Relaxed point defects in Mo2C (Pbcn)

Each is one defect in a periodic cell, named by the atoms that it adds and removes. Nearby atoms may have rearranged, and its site needn't be the most stable one. Unless it was free, the lattice is the bulk crystal's, which may come from another functional.

Lu in place of one Mo atom (C16LuMo31), relaxed in r2SCAN:
48
Lattice="-4.7212 6.0534 5.2114 -4.7212 6.0534 -5.2114 -4.7212 -6.0534 -5.2114" pbc="T T T"
Mo -8.233 -0.78 -7.369
Mo -8.251 2.327 -7.378
C -7.088 0.756 -6.531
C -9.438 3.786 -6.486
Mo -5.961 5.253 -5.661
Mo -5.989 -3.715 -5.584
Mo -5.881 -0.74 -5.638
Mo -10.652 2.286 -5.619
Mo -5.913 2.281 -5.645
Mo -10.592 5.311 -5.641
Mo -8.284 0.744 -4.815
Mo -8.232 3.75 -4.778
C -7.078 -0.73 -3.936
C -9.444 2.26 -3.906
C -4.725 2.294 -3.92
C -11.737 5.24 -3.878
C -7.084 5.323 -3.895
C -4.8 -3.675 -3.844
Mo -5.862 0.731 -3.058
Mo -5.939 -2.251 -2.975
Mo -10.634 3.72 -3.003
Mo -5.91 3.79 -3.029
Mo -10.56 6.743 -2.997
Mo -5.911 6.811 -2.993
Mo -8.294 -0.731 -2.239
Mo -3.56 -0.729 -2.195
Mo -8.186 2.33 -2.234
Mo -3.524 2.275 -2.202
Mo -8.298 5.315 -2.181
Mo -8.254 8.346 -2.191
C -7.026 0.744 -1.388
C -2.35 0.755 -1.292
C -9.436 3.746 -1.293
C -4.721 3.762 -1.305
C -7.083 6.8 -1.301
C -9.432 9.833 -1.316
Mo -5.896 2.286 -0.45
Mo -5.88 5.305 -0.428
Lu -8.355 0.73 0.407
Mo -3.571 0.737 0.419
Mo -8.278 3.819 0.438
Mo -3.512 3.768 0.421
Mo -8.271 6.803 0.424
Mo -8.203 9.774 0.402
C -4.742 2.266 1.301
C -7.061 5.32 1.313
Mo -5.938 3.74 2.182
Mo -5.863 6.772 2.212
